Relaxed structures from a DFT study of Ca on Ga's site in GaN (P63mc)

They can include metastable forms and reference structures, such as a clean host or a free molecule. Learned potentials proposed many of the starting structures, and made any amorphous part.

A periodic cell (CaGa149N150, charge +1, net moment 2 μB), relaxed in DD-r2SCAN (18.4% exact exchange):
300
Lattice="15.8551 0 0 -7.9275 13.7309 0 0 0 15.4707" pbc="T T T"
Ga 3.176 1.828 0.007
N -0.03 1.842 1.918
N 6.36 1.84 1.923
N 9.517 1.833 1.939
N 12.676 1.834 1.939
N -1.59 4.579 1.946
N 1.561 4.597 1.918
N 4.78 4.595 1.917
N 7.931 4.579 1.944
N 11.098 4.578 1.943
N -3.173 7.322 1.943
N -0.007 7.329 1.939
N 3.171 7.325 1.942
N 6.348 7.327 1.939
N 9.514 7.322 1.943
N -4.757 10.065 1.944
N -1.586 10.065 1.939
N 1.585 10.07 1.942
N 4.757 10.069 1.942
N 7.927 10.062 1.939
N -6.346 12.786 1.917
N -3.171 12.795 1.923
N -0.001 12.816 1.943
N 3.17 12.815 1.942
N 6.34 12.814 1.942
N 3.166 1.833 2.028
Ga 1.531 0.883 2.451
Ga 3.172 3.724 2.451
Ga 4.823 0.877 2.568
Ga 7.939 0.915 2.578
Ga 11.094 0.914 2.573
Ga 14.247 0.912 2.563
Ga -0.01 3.667 2.563
Ga 6.352 3.66 2.57
Ga 9.516 3.661 2.575
Ga 12.677 3.662 2.574
Ga -1.59 6.413 2.574
Ga 1.577 6.429 2.563
Ga 4.765 6.425 2.564
Ga 7.931 6.408 2.576
Ga 11.098 6.408 2.575
Ga 9.514 9.15 2.576
Ga -3.169 9.152 2.575
Ga -0.001 9.159 2.573
Ga 3.17 9.16 2.574
Ga 6.341 9.154 2.572
Ga -4.75 11.892 2.57
Ga -1.58 11.89 2.578
Ga 1.585 11.9 2.576
Ga 4.751 11.898 2.574
Ga 7.917 11.884 2.564
N 1.256 0.728 4.405
N 3.168 4.04 4.405
N 4.936 0.811 4.461
N 7.973 0.911 4.519
N 11.101 0.91 4.518
N 14.23 0.903 4.513
N 0.005 3.658 4.522
N 6.345 3.656 4.522
N 9.519 3.66 4.521
N 12.684 3.66 4.522
N -1.585 6.408 4.522
N 1.576 6.448 4.513
N 4.767 6.444 4.514
N 7.93 6.406 4.523
N 11.1 6.407 4.52
N -3.167 9.149 4.521
N 0.006 9.154 4.518
N 3.172 9.16 4.52
N 6.339 9.156 4.518
N 9.515 9.152 4.523
N -4.75 11.9 4.522
N -1.559 11.862 4.519
N 1.592 11.896 4.52
N 4.752 11.896 4.52
N 7.901 11.872 4.514
Ca 3.107 1.868 5.006
Ga 6.387 1.806 5.161
Ga 9.528 1.831 5.162
Ga 12.654 1.835 5.164
Ga -0.124 1.86 5.203
Ga -1.606 4.589 5.162
Ga 7.943 4.575 5.159
Ga 11.097 4.581 5.158
Ga 1.498 4.669 5.203
Ga 4.851 4.654 5.195
Ga -3.175 7.322 5.158
Ga -0.019 7.347 5.164
Ga 3.174 7.344 5.162
Ga 6.362 7.34 5.162
Ga 9.518 7.32 5.157
Ga 7.923 10.043 5.162
Ga -4.747 10.057 5.159
Ga -1.578 10.056 5.162
Ga 1.586 10.073 5.157
Ga 4.755 10.07 5.158
Ga -6.362 12.695 5.195
Ga -3.127 12.789 5.161
Ga 0.007 12.811 5.153
Ga 3.168 12.813 5.157
Ga 6.325 12.803 5.162
N -0.007 1.832 7.116
N 6.347 1.829 7.106
N 9.517 1.831 7.104
N 12.683 1.831 7.104
N -1.584 4.576 7.102
N 1.581 4.581 7.116
N 4.759 4.579 7.112
N 7.928 4.576 7.101
N 11.1 4.577 7.1
N -3.171 7.322 7.1
N 0 7.323 7.104
N 3.172 7.322 7.103
N 6.343 7.323 7.103
N 9.514 7.323 7.1
N -4.756 10.069 7.101
N -1.584 10.065 7.104
N 1.586 10.068 7.1
N 4.758 10.068 7.1
N 7.928 10.068 7.103
N -6.343 12.812 7.112
N -3.168 12.812 7.106
N 0.001 12.815 7.099
N 3.172 12.815 7.1
N 6.343 12.815 7.103
N 3.162 1.836 7.233
Ga 7.93 0.913 7.74
Ga 11.096 0.913 7.741
Ga 6.349 3.653 7.747
Ga 9.515 3.66 7.738
Ga 12.681 3.662 7.74
Ga -1.588 6.41 7.74
Ga 4.758 6.416 7.75
Ga 7.93 6.406 7.738
Ga 11.099 6.407 7.737
Ga -3.169 9.153 7.738
Ga 0.001 9.157 7.741
Ga 3.171 9.158 7.738
Ga 6.341 9.154 7.741
Ga 9.515 9.152 7.738
Ga -4.745 11.898 7.747
Ga -1.582 11.899 7.74
Ga 1.585 11.9 7.735
Ga 4.753 11.898 7.738
Ga 7.921 11.895 7.75
Ga 1.59 0.916 7.777
Ga 4.752 0.918 7.752
Ga 14.258 0.909 7.753
Ga -0.006 3.665 7.761
Ga 3.172 3.657 7.777
Ga 1.585 6.421 7.753
N 1.571 0.908 9.714
N 4.766 0.91 9.703
N 7.93 0.915 9.683
N 11.099 0.914 9.682
N 14.266 0.915 9.689
N 0 3.661 9.696
N 3.17 3.678 9.714
N 6.341 3.661 9.688
N 9.514 3.662 9.68
N 12.683 3.662 9.681
N -1.586 6.408 9.681
N 1.584 6.411 9.689
N 4.758 6.41 9.687
N 7.928 6.408 9.679
N 11.099 6.407 9.679
N -3.171 9.153 9.68
N 0.001 9.154 9.682
N 3.171 9.155 9.68
N 6.341 9.154 9.681
N 9.513 9.153 9.679
N -4.757 11.901 9.688
N -1.584 11.898 9.683
N 1.586 11.899 9.678
N 4.756 11.899 9.68
N 7.926 11.898 9.687
Ga -0.006 1.828 10.333
Ga 3.173 1.829 10.311
Ga 6.345 1.827 10.323
Ga 9.513 1.831 10.314
Ga 12.679 1.832 10.317
Ga -1.591 4.58 10.318
Ga 1.584 4.583 10.333
Ga 4.761 4.581 10.33
Ga 7.93 4.578 10.314
Ga 11.097 4.578 10.315
Ga -3.173 7.324 10.315
Ga -0.004 7.327 10.317
Ga 3.172 7.327 10.318
Ga 6.346 7.325 10.316
Ga 9.514 7.322 10.314
Ga -4.756 10.067 10.314
Ga -1.586 10.069 10.314
Ga 1.585 10.071 10.314
Ga 4.756 10.069 10.315
Ga 7.928 10.065 10.316
Ga -6.344 12.809 10.33
Ga -3.167 12.814 10.323
Ga 0.001 12.814 10.313
Ga 3.169 12.814 10.314
Ga 6.338 12.812 10.318
N -0.003 1.83 12.275
N 3.17 1.831 12.267
N 6.343 1.83 12.267
N 9.513 1.832 12.257
N 12.681 1.832 12.259
N -1.59 4.58 12.259
N 1.584 4.58 12.275
N 4.757 4.579 12.273
N 7.93 4.579 12.256
N 11.098 4.578 12.258
N -3.172 7.323 12.258
N -0.003 7.325 12.259
N 3.171 7.326 12.259
N 6.344 7.324 12.258
N 9.513 7.323 12.257
N -4.757 10.066 12.256
N -1.587 10.068 12.257
N 1.585 10.07 12.258
N 4.756 10.069 12.258
N 7.928 10.067 12.258
N -6.344 12.813 12.273
N -3.17 12.815 12.267
N 0.001 12.815 12.256
N 3.17 12.815 12.258
N 6.339 12.814 12.259
Ga 1.588 0.916 12.896
Ga 4.756 0.916 12.894
Ga 7.931 0.913 12.889
Ga 11.096 0.914 12.89
Ga 14.261 0.912 12.889
Ga -0.008 3.666 12.888
Ga 3.172 3.659 12.896
Ga 6.349 3.662 12.887
Ga 9.514 3.662 12.89
Ga 12.68 3.663 12.891
Ga -1.589 6.41 12.891
Ga 1.584 6.416 12.889
Ga 4.758 6.415 12.888
Ga 7.929 6.408 12.89
Ga 11.098 6.408 12.891
Ga -3.171 9.153 12.89
Ga -0.001 9.157 12.89
Ga 3.17 9.157 12.891
Ga 6.341 9.154 12.89
Ga 9.514 9.152 12.89
Ga -4.754 11.893 12.887
Ga -1.582 11.898 12.889
Ga 1.585 11.9 12.891
Ga 4.753 11.899 12.891
Ga 7.922 11.895 12.888
N 7.931 0.912 14.832
N 11.096 0.914 14.834
N 14.26 0.911 14.833
N -0.01 3.667 14.83
N 6.35 3.664 14.829
N 9.514 3.662 14.835
N 12.681 3.662 14.836
N -1.588 6.409 14.836
N 1.584 6.418 14.833
N 4.757 6.417 14.832
N 7.929 6.408 14.835
N 11.098 6.408 14.836
N -3.171 9.153 14.835
N 0 9.156 14.834
N 3.17 9.157 14.836
N 6.34 9.155 14.834
N 9.513 9.152 14.835
N -4.755 11.892 14.829
N -1.581 11.898 14.832
N 1.585 11.9 14.835
N 4.753 11.899 14.836
N 7.919 11.895 14.832
N 1.586 0.916 14.858
N 4.753 0.917 14.851
N 3.17 3.66 14.858
Ga -0.02 1.838 15.44
Ga 1.569 4.59 15.44
Ga 4.774 4.589 15.441
Ga -6.343 12.794 15.441
Ga 6.353 1.834 15.457
Ga 9.513 1.831 15.466
Ga 12.675 1.832 15.464
Ga -1.595 4.582 15.467
Ga 7.933 4.579 15.468
Ga 11.096 4.578 15.468
Ga -3.174 7.324 15.468
Ga -0.006 7.33 15.464
Ga 3.171 7.329 15.464
Ga 6.347 7.327 15.464
Ga 9.514 7.322 15.468
Ga -4.756 10.063 15.468
Ga -1.586 10.069 15.466
Ga 1.584 10.072 15.467
Ga 4.755 10.07 15.467
Ga 7.927 10.063 15.464
Ga -3.168 12.804 15.457
Ga 0.001 12.815 15.468
Ga 3.168 12.815 15.467
Ga 6.336 12.812 15.464

A periodic cell (CaGa149N150, net moment 1 μB), relaxed in DD-r2SCAN (18.4% exact exchange):
300
Lattice="15.8551 0 0 -7.9275 13.7309 0 0 0 15.4707" pbc="T T T"
Ga 3.176 1.834 0.019
Ga -1.591 4.581 -0.001
Ga 7.928 4.578 0
Ga 11.095 4.578 -0.001
Ga 3.17 7.324 0
Ga 9.511 7.322 -0.001
Ga -4.756 10.064 -0.001
Ga 1.584 10.069 -0.001
Ga -0.001 12.816 0
N -0.032 1.842 1.914
N 6.36 1.841 1.919
N 9.515 1.834 1.939
N 12.674 1.835 1.939
N -1.591 4.58 1.945
N 1.565 4.591 1.92
N 4.774 4.589 1.919
N 7.931 4.58 1.944
N 11.097 4.579 1.943
N -3.173 7.323 1.943
N -0.006 7.327 1.939
N 3.17 7.323 1.944
N 6.345 7.325 1.939
N 9.513 7.323 1.943
N -4.758 10.065 1.945
N -1.586 10.064 1.939
N 1.584 10.07 1.943
N 4.755 10.069 1.943
N 7.925 10.06 1.939
N -6.349 12.784 1.914
N -3.17 12.793 1.92
N -0.001 12.817 1.944
N 3.169 12.816 1.943
N 6.338 12.814 1.943
N 3.165 1.828 2.008
Ga 1.538 0.889 2.446
Ga 4.812 0.885 2.566
Ga 7.932 0.918 2.58
Ga 11.092 0.916 2.575
Ga 14.249 0.915 2.564
Ga -0.002 3.67 2.568
Ga 3.172 3.726 2.566
Ga 6.342 3.663 2.576
Ga 9.512 3.663 2.578
Ga 12.68 3.665 2.577
Ga -1.587 6.412 2.576
Ga 1.579 6.416 2.579
Ga 4.761 6.412 2.58
Ga 7.927 6.408 2.578
Ga 11.098 6.408 2.576
Ga 6.338 9.149 2.575
Ga -3.169 9.152 2.576
Ga -0.001 9.154 2.577
Ga 3.168 9.153 2.578
Ga 9.513 9.15 2.577
Ga -4.751 11.896 2.568
Ga -1.582 11.892 2.579
Ga 1.583 11.9 2.578
Ga 4.749 11.897 2.576
Ga 7.916 11.884 2.564
N 1.227 0.71 4.389
N 4.96 0.797 4.449
N 3.17 3.898 4.449
N 7.976 0.914 4.521
N 11.1 0.913 4.519
N 14.224 0.905 4.514
N 0.004 3.666 4.522
N 6.344 3.664 4.522
N 9.518 3.666 4.523
N 12.685 3.665 4.524
N -1.589 6.413 4.522
N 7.933 6.411 4.523
N 11.1 6.409 4.521
N 1.562 6.457 4.52
N 4.779 6.452 4.521
N -3.169 9.15 4.522
N 0.002 9.156 4.52
N 3.171 9.161 4.521
N 6.34 9.158 4.519
N 9.515 9.154 4.524
N -4.751 11.903 4.522
N -1.556 11.856 4.52
N 1.591 11.898 4.521
N 4.75 11.897 4.521
N 7.895 11.867 4.514
Ca 3.091 1.785 5.05
Ga 6.379 1.818 5.151
Ga 9.526 1.836 5.16
Ga 12.654 1.839 5.162
Ga -0.123 1.871 5.191
Ga -1.59 4.591 5.158
Ga 1.589 4.637 5.156
Ga 4.763 4.617 5.151
Ga 7.926 4.577 5.155
Ga 11.097 4.582 5.157
Ga -3.174 7.322 5.157
Ga -0.01 7.341 5.162
Ga 3.173 7.329 5.151
Ga 6.352 7.334 5.16
Ga 9.516 7.32 5.157
Ga 7.919 10.041 5.162
Ga -4.748 10.06 5.158
Ga -1.576 10.053 5.162
Ga 1.585 10.07 5.155
Ga 4.753 10.067 5.156
Ga -6.37 12.691 5.191
Ga -3.118 12.79 5.156
Ga 0.006 12.815 5.151
Ga 3.167 12.815 5.156
Ga 6.323 12.806 5.16
N -0.005 1.832 7.111
N 6.347 1.83 7.104
N 9.518 1.833 7.105
N 12.683 1.832 7.104
N -1.585 4.578 7.102
N 1.583 4.585 7.106
N 4.758 4.583 7.104
N 7.929 4.578 7.101
N 11.1 4.579 7.101
N -3.172 7.323 7.102
N -0.004 7.327 7.106
N 3.171 7.325 7.1
N 6.346 7.327 7.105
N 9.514 7.324 7.101
N -4.756 10.071 7.102
N -1.585 10.066 7.106
N 1.585 10.07 7.101
N 4.757 10.07 7.101
N 7.927 10.069 7.104
N -6.344 12.812 7.111
N -3.166 12.811 7.106
N 0.001 12.816 7.1
N 3.172 12.817 7.101
N 6.342 12.816 7.103
N 3.163 1.827 7.282
Ga 7.928 0.917 7.735
Ga 11.096 0.915 7.74
Ga 14.261 0.913 7.749
Ga 0.006 3.672 7.745
Ga 6.338 3.66 7.733
Ga 9.512 3.664 7.735
Ga 12.683 3.665 7.737
Ga -1.586 6.411 7.737
Ga 1.586 6.413 7.738
Ga 4.757 6.408 7.735
Ga 7.928 6.407 7.735
Ga 11.098 6.409 7.736
Ga -3.169 9.153 7.737
Ga 0.001 9.156 7.74
Ga 3.17 9.154 7.733
Ga 6.34 9.153 7.74
Ga 9.515 9.153 7.737
Ga -4.745 11.901 7.745
Ga -1.582 11.899 7.738
Ga 1.584 11.901 7.733
Ga 4.752 11.899 7.737
Ga 7.921 11.895 7.749
Ga 1.586 0.917 7.786
Ga 4.757 0.918 7.76
Ga 3.173 3.662 7.76
N 1.565 0.904 9.722
N 4.772 0.906 9.711
N 7.931 0.916 9.682
N 11.098 0.915 9.682
N 14.265 0.916 9.687
N 0 3.662 9.688
N 3.17 3.681 9.711
N 6.341 3.662 9.683
N 9.514 3.663 9.679
N 12.683 3.663 9.68
N -1.587 6.409 9.681
N 1.583 6.412 9.683
N 4.758 6.412 9.682
N 7.928 6.409 9.679
N 11.098 6.409 9.68
N -3.172 9.153 9.681
N 0 9.155 9.683
N 3.171 9.156 9.678
N 6.341 9.155 9.682
N 9.513 9.154 9.68
N -4.757 11.901 9.688
N -1.584 11.897 9.683
N 1.586 11.9 9.678
N 4.755 11.9 9.68
N 7.925 11.897 9.687
Ga -0.008 1.833 10.332
Ga 3.173 1.833 10.299
Ga 6.347 1.831 10.322
Ga 9.512 1.832 10.313
Ga 12.679 1.833 10.316
Ga -1.588 4.579 10.314
Ga 1.586 4.584 10.325
Ga 4.759 4.582 10.322
Ga 7.926 4.577 10.311
Ga 11.097 4.578 10.314
Ga -3.172 7.323 10.314
Ga -0.001 7.325 10.314
Ga 3.171 7.325 10.312
Ga 6.342 7.323 10.313
Ga 9.512 7.322 10.314
Ga -4.756 10.068 10.314
Ga -1.585 10.069 10.314
Ga 1.586 10.07 10.313
Ga 4.754 10.069 10.314
Ga 7.926 10.065 10.316
Ga -6.345 12.809 10.332
Ga -3.166 12.814 10.325
Ga 0.001 12.816 10.312
Ga 3.169 12.815 10.314
Ga 6.338 12.814 10.317
N -0.005 1.832 12.274
N 3.169 1.831 12.259
N 6.344 1.832 12.267
N 9.513 1.832 12.257
N 12.68 1.833 12.258
N -1.59 4.58 12.257
N 1.583 4.58 12.269
N 4.757 4.58 12.267
N 7.93 4.579 12.255
N 11.097 4.578 12.258
N -3.173 7.323 12.258
N -0.003 7.324 12.258
N 3.17 7.326 12.256
N 6.343 7.324 12.257
N 9.513 7.323 12.258
N -4.758 10.065 12.257
N -1.587 10.068 12.258
N 1.585 10.07 12.258
N 4.755 10.069 12.258
N 7.926 10.066 12.258
N -6.345 12.812 12.274
N -3.171 12.813 12.269
N 0.001 12.815 12.256
N 3.169 12.816 12.258
N 6.338 12.814 12.259
Ga 1.589 0.918 12.895
Ga 4.753 0.918 12.892
Ga 7.929 0.914 12.89
Ga 11.095 0.915 12.89
Ga 14.261 0.913 12.89
Ga -0.005 3.668 12.889
Ga 3.171 3.659 12.892
Ga 6.345 3.664 12.889
Ga 9.512 3.663 12.89
Ga 12.681 3.664 12.891
Ga -1.587 6.41 12.891
Ga 1.585 6.413 12.891
Ga 4.755 6.411 12.89
Ga 7.927 6.407 12.89
Ga 11.097 6.408 12.891
Ga -3.171 9.153 12.891
Ga -0.001 9.155 12.89
Ga 3.169 9.154 12.892
Ga 6.339 9.152 12.89
Ga 9.513 9.152 12.891
Ga -4.754 11.894 12.889
Ga -1.582 11.898 12.891
Ga 1.584 11.9 12.892
Ga 4.752 11.898 12.892
Ga 7.921 11.895 12.89
N 4.752 0.917 14.845
N 7.931 0.913 14.831
N 11.095 0.914 14.834
N 14.258 0.911 14.832
N -0.008 3.668 14.829
N 3.17 3.659 14.845
N 6.347 3.665 14.828
N 9.513 3.662 14.834
N 12.681 3.663 14.836
N -1.588 6.409 14.835
N 1.584 6.414 14.832
N 4.755 6.414 14.831
N 7.927 6.408 14.834
N 11.097 6.408 14.836
N -3.172 9.153 14.835
N 0 9.155 14.834
N 3.169 9.155 14.836
N 6.339 9.153 14.834
N 9.512 9.152 14.836
N -4.756 11.891 14.829
N -1.581 11.897 14.832
N 1.584 11.9 14.836
N 4.752 11.899 14.836
N 7.917 11.894 14.832
N 1.585 0.916 14.852
Ga -0.018 1.839 15.44
Ga -6.344 12.797 15.44
Ga 6.35 1.836 15.457
Ga 9.511 1.832 15.468
Ga 12.675 1.833 15.466
Ga 1.579 4.584 15.457
Ga 4.764 4.583 15.457
Ga -3.172 7.323 15.469
Ga -0.002 7.326 15.468
Ga 6.341 7.322 15.468
Ga -1.585 10.068 15.468
Ga 4.754 10.067 15.469
Ga 7.924 10.062 15.466
Ga -3.169 12.808 15.457
Ga 3.167 12.815 15.469
Ga 6.336 12.813 15.466

A periodic cell (CaGa149N150, charge -1), relaxed in DD-r2SCAN (18.4% exact exchange):
300
Lattice="15.8551 0 0 -7.9275 13.7309 0 0 0 15.4707" pbc="T T T"
Ga 3.17 1.831 0.029
Ga 9.513 1.831 -0.001
Ga 12.683 1.831 -0.001
Ga -1.587 4.578 0.002
Ga 7.928 4.578 0.002
Ga 11.098 4.577 0
Ga -3.171 7.323 0
Ga -0.001 7.324 -0.001
Ga 3.17 7.323 0.002
Ga 6.342 7.324 -0.001
Ga 9.512 7.323 0
Ga -4.757 10.068 0.002
Ga -1.586 10.069 -0.001
Ga 1.585 10.069 0
Ga 4.756 10.069 0
Ga 7.926 10.069 -0.001
Ga -0.001 12.816 0.002
Ga 3.17 12.816 0.001
Ga 6.342 12.816 0.002
N -0.024 1.841 1.915
N 6.365 1.841 1.915
N 9.518 1.833 1.94
N 12.678 1.833 1.94
N -1.591 4.58 1.944
N 1.564 4.592 1.915
N 4.777 4.592 1.915
N 7.932 4.58 1.944
N 11.098 4.578 1.944
N -3.173 7.323 1.944
N -0.005 7.327 1.94
N 3.17 7.324 1.945
N 6.346 7.327 1.94
N 9.513 7.323 1.944
N -4.757 10.064 1.944
N -1.585 10.063 1.94
N 1.585 10.069 1.944
N 4.756 10.069 1.944
N 7.926 10.063 1.94
N -6.345 12.79 1.915
N -3.169 12.79 1.915
N 0 12.815 1.945
N 3.17 12.816 1.944
N 6.341 12.815 1.945
N 3.17 1.831 1.99
Ga 1.539 0.889 2.559
Ga 4.801 0.889 2.559
Ga 7.932 0.918 2.581
Ga 11.098 0.917 2.579
Ga 14.264 0.918 2.581
Ga 0.001 3.661 2.574
Ga 3.17 3.714 2.559
Ga 6.34 3.661 2.574
Ga 9.513 3.661 2.579
Ga 12.683 3.661 2.579
Ga -1.586 6.408 2.579
Ga 1.58 6.411 2.581
Ga 4.761 6.411 2.581
Ga 7.927 6.408 2.579
Ga 11.098 6.408 2.577
Ga -3.171 9.154 2.579
Ga -0.002 9.153 2.579
Ga 3.17 9.153 2.58
Ga 6.342 9.153 2.579
Ga 9.512 9.154 2.579
Ga -4.757 11.902 2.574
Ga -1.586 11.895 2.581
Ga 1.584 11.901 2.58
Ga 4.756 11.9 2.58
Ga 7.927 11.895 2.581
N 1.345 0.777 4.43
N 4.996 0.777 4.43
N 3.17 3.939 4.43
N 7.986 0.913 4.521
N 11.098 0.914 4.521
N 14.209 0.912 4.521
N -0.002 3.662 4.522
N 6.342 3.662 4.522
N 9.517 3.666 4.524
N 12.679 3.666 4.524
N -1.592 6.409 4.524
N 7.932 6.409 4.524
N 11.098 6.408 4.522
N 1.558 6.461 4.521
N 4.783 6.461 4.521
N -3.173 9.148 4.524
N 9.514 9.148 4.524
N 0.001 9.155 4.521
N 3.17 9.161 4.523
N 6.34 9.155 4.521
N -4.757 11.899 4.522
N -1.554 11.85 4.521
N 1.591 11.897 4.523
N 4.75 11.897 4.523
N 7.894 11.85 4.521
Ga -0.047 1.81 5.146
Ca 3.17 1.831 5.098
Ga 6.388 1.81 5.146
Ga 1.58 4.628 5.146
Ga 4.761 4.628 5.146
Ga 3.17 7.327 5.149
Ga -6.384 12.786 5.146
Ga -3.13 12.786 5.146
Ga 0.003 12.814 5.149
Ga 6.338 12.814 5.149
Ga 9.532 1.834 5.161
Ga 12.664 1.834 5.161
Ga -1.584 4.576 5.155
Ga 7.924 4.576 5.155
Ga 11.098 4.581 5.157
Ga -3.175 7.321 5.157
Ga -0.013 7.338 5.161
Ga 6.354 7.338 5.161
Ga 9.516 7.321 5.157
Ga -4.757 10.072 5.155
Ga -1.58 10.051 5.161
Ga 1.584 10.069 5.154
Ga 4.756 10.069 5.154
Ga 7.92 10.051 5.161
Ga 3.17 12.816 5.154
N -0.007 1.829 7.103
N 6.348 1.829 7.103
N 9.518 1.833 7.107
N 12.678 1.833 7.107
N -1.587 4.577 7.102
N 1.583 4.584 7.103
N 4.758 4.584 7.103
N 7.928 4.577 7.102
N 11.098 4.579 7.103
N -3.173 7.322 7.103
N -0.005 7.327 7.107
N 3.17 7.324 7.1
N 6.346 7.327 7.107
N 9.514 7.322 7.103
N -4.757 10.069 7.102
N -1.586 10.064 7.107
N 1.584 10.069 7.102
N 4.756 10.069 7.102
N 7.926 10.064 7.107
N -6.348 12.811 7.103
N -3.167 12.811 7.103
N 0 12.815 7.1
N 3.17 12.816 7.102
N 6.34 12.815 7.1
N 3.17 1.831 7.337
Ga 7.928 0.916 7.734
Ga 11.098 0.915 7.738
Ga 14.268 0.916 7.734
Ga 0.005 3.658 7.73
Ga 6.336 3.658 7.73
Ga 9.512 3.663 7.735
Ga 12.684 3.663 7.735
Ga -1.587 6.407 7.735
Ga 1.584 6.408 7.734
Ga 4.757 6.408 7.734
Ga 7.927 6.407 7.735
Ga 11.098 6.408 7.736
Ga -3.173 9.154 7.735
Ga 0 9.154 7.738
Ga 3.17 9.153 7.732
Ga 6.341 9.154 7.738
Ga 9.513 9.154 7.735
Ga -4.757 11.907 7.73
Ga -1.586 11.899 7.734
Ga 1.584 11.901 7.732
Ga 4.757 11.901 7.732
Ga 7.927 11.899 7.734
Ga 1.58 0.913 7.769
Ga 4.76 0.913 7.77
Ga 3.17 3.667 7.769
N 1.562 0.902 9.72
N 4.779 0.902 9.72
N 7.932 0.915 9.682
N 11.098 0.914 9.683
N 14.263 0.915 9.682
N 0 3.662 9.683
N 3.17 3.688 9.72
N 6.341 3.662 9.683
N 9.514 3.663 9.68
N 12.682 3.663 9.68
N -1.587 6.408 9.68
N 1.582 6.413 9.682
N 4.758 6.413 9.682
N 7.928 6.408 9.68
N 11.098 6.408 9.681
N -3.172 9.153 9.68
N 0 9.155 9.683
N 3.17 9.155 9.678
N 6.34 9.155 9.683
N 9.512 9.153 9.68
N -4.757 11.901 9.683
N -1.583 11.896 9.682
N 1.586 11.9 9.678
N 4.755 11.9 9.678
N 7.924 11.896 9.682
Ga -0.008 1.831 10.324
Ga 3.17 1.831 10.286
Ga 6.348 1.831 10.324
Ga 9.514 1.831 10.312
Ga 12.682 1.831 10.312
Ga -1.585 4.577 10.31
Ga 1.582 4.583 10.324
Ga 4.759 4.583 10.324
Ga 7.926 4.577 10.31
Ga 11.098 4.577 10.314
Ga -3.172 7.323 10.314
Ga -0.002 7.324 10.312
Ga 3.17 7.324 10.311
Ga 6.342 7.324 10.312
Ga 9.513 7.323 10.314
Ga -4.757 10.07 10.31
Ga -1.586 10.068 10.312
Ga 1.586 10.07 10.313
Ga 4.755 10.07 10.313
Ga 7.926 10.068 10.312
Ga -6.346 12.81 10.324
Ga -3.168 12.81 10.324
Ga 0 12.815 10.311
Ga 3.17 12.815 10.313
Ga 6.341 12.815 10.311
N 3.17 1.831 12.25
N -0.006 1.832 12.268
N 6.346 1.832 12.268
N 9.514 1.832 12.257
N 12.682 1.832 12.257
N -1.59 4.579 12.255
N 1.581 4.581 12.268
N 4.759 4.581 12.268
N 7.931 4.579 12.255
N 11.098 4.578 12.258
N -3.172 7.323 12.258
N -0.002 7.324 12.257
N 3.17 7.326 12.255
N 6.343 7.324 12.257
N 9.513 7.323 12.258
N -4.757 10.065 12.255
N -1.586 10.067 12.257
N 1.585 10.07 12.258
N 4.755 10.07 12.258
N 7.927 10.067 12.257
N -6.344 12.811 12.268
N -3.17 12.811 12.268
N 0.002 12.814 12.255
N 3.17 12.815 12.258
N 6.339 12.814 12.255
Ga 1.59 0.918 12.89
Ga 4.751 0.918 12.89
Ga 7.93 0.914 12.891
Ga 11.098 0.915 12.891
Ga 14.266 0.914 12.891
Ga -0.005 3.664 12.89
Ga 3.17 3.656 12.89
Ga 6.346 3.664 12.89
Ga 9.513 3.662 12.891
Ga 12.683 3.662 12.891
Ga -1.587 6.408 12.891
Ga 1.585 6.411 12.891
Ga 4.756 6.411 12.891
Ga 7.927 6.408 12.891
Ga 11.098 6.408 12.892
Ga -3.172 9.154 12.891
Ga -0.001 9.154 12.891
Ga 3.17 9.154 12.893
Ga 6.341 9.154 12.891
Ga 9.513 9.154 12.891
Ga -4.757 11.895 12.89
Ga -1.583 11.898 12.891
Ga 1.585 11.9 12.893
Ga 4.756 11.9 12.893
Ga 7.924 11.898 12.891
N 1.587 0.917 14.838
N 4.753 0.917 14.838
N 7.933 0.912 14.831
N 11.098 0.915 14.834
N 14.263 0.912 14.831
N -0.008 3.666 14.826
N 3.17 3.659 14.839
N 6.348 3.666 14.826
N 9.513 3.662 14.835
N 12.682 3.662 14.835
N -1.587 6.408 14.835
N 1.585 6.415 14.831
N 4.756 6.415 14.831
N 7.928 6.408 14.835
N 11.098 6.408 14.836
N -3.172 9.153 14.835
N 0 9.154 14.834
N 3.17 9.155 14.836
N 6.341 9.154 14.834
N 9.512 9.153 14.835
N -4.757 11.892 14.826
N -1.58 11.897 14.831
N 1.586 11.9 14.836
N 4.755 11.9 14.836
N 7.921 11.897 14.831
Ga -0.007 1.834 15.456
Ga 6.348 1.834 15.456
Ga 1.579 4.581 15.456
Ga 4.762 4.581 15.456
Ga -6.343 12.809 15.456
Ga -3.171 12.809 15.456
